Relaxed point defects in VTi2N3 (C2/m)

Each is one defect in a periodic cell, named by the atoms that it adds and removes. Nearby atoms may have rearranged, and its site needn't be the most stable one. Unless it was free, the lattice is the bulk crystal's, which may come from another functional.

One interstitial H atom (HN24Ti16V8), relaxed in r2SCAN with the lattice free:
49
Lattice="0.8782 -4.4905 4.8694 -6.9027 0.0285 4.8736 -6.0208 -4.4691 -4.8719" pbc="T T T"
H -6.069 -4.469 -4.06
Ti -4.26 -2.909 -2.399
Ti -6.976 -4.469 -2.286
N -6.018 -5.935 -1.24
N -8.622 -4.453 -1.23
N -6.007 -2.966 -1.24
V -5.073 -7.291 -0.106
Ti -10.265 -4.454 -0.062
V -7.782 -5.971 -0.021
Ti -5.138 -4.461 -0.01
V -7.704 -2.976 0.01
V -2.518 -3.002 -0.013
N -6.834 -7.464 1.206
N -9.464 -5.941 1.217
N -4.269 -5.947 1.224
N -6.859 -4.483 1.22
N -12.018 -4.438 1.214
N -9.477 -2.951 1.191
N -4.282 -2.973 1.183
N -1.685 -1.483 1.217
Ti -8.605 -7.407 2.405
Ti -11.153 -6.018 2.429
Ti -6.006 -5.995 2.393
Ti -3.42 -4.475 2.421
Ti -8.587 -4.441 2.421
Ti -0.841 -2.959 2.412
Ti -5.999 -2.949 2.423
Ti -3.451 -1.527 2.394
N -10.289 -7.46 3.617
N -7.724 -5.967 3.633
N -2.535 -5.971 3.65
N -5.153 -4.458 3.608
N -10.339 -4.438 3.604
N -7.75 -3.012 3.588
N -2.553 -2.999 3.616
N -5.154 -1.497 3.643
V -9.503 -5.939 4.827
V -4.301 -5.938 4.831
Ti -6.861 -4.479 4.85
Ti -1.676 -4.497 4.845
V -6.942 -1.629 4.753
V -4.233 -2.999 4.873
N -6.004 -5.96 6.086
N -8.582 -4.469 6.087
N -3.405 -4.488 6.098
N -6.011 -2.98 6.059
Ti -7.74 -5.975 7.27
Ti -5.165 -4.473 7.297
N -6.85 -4.45 8.505
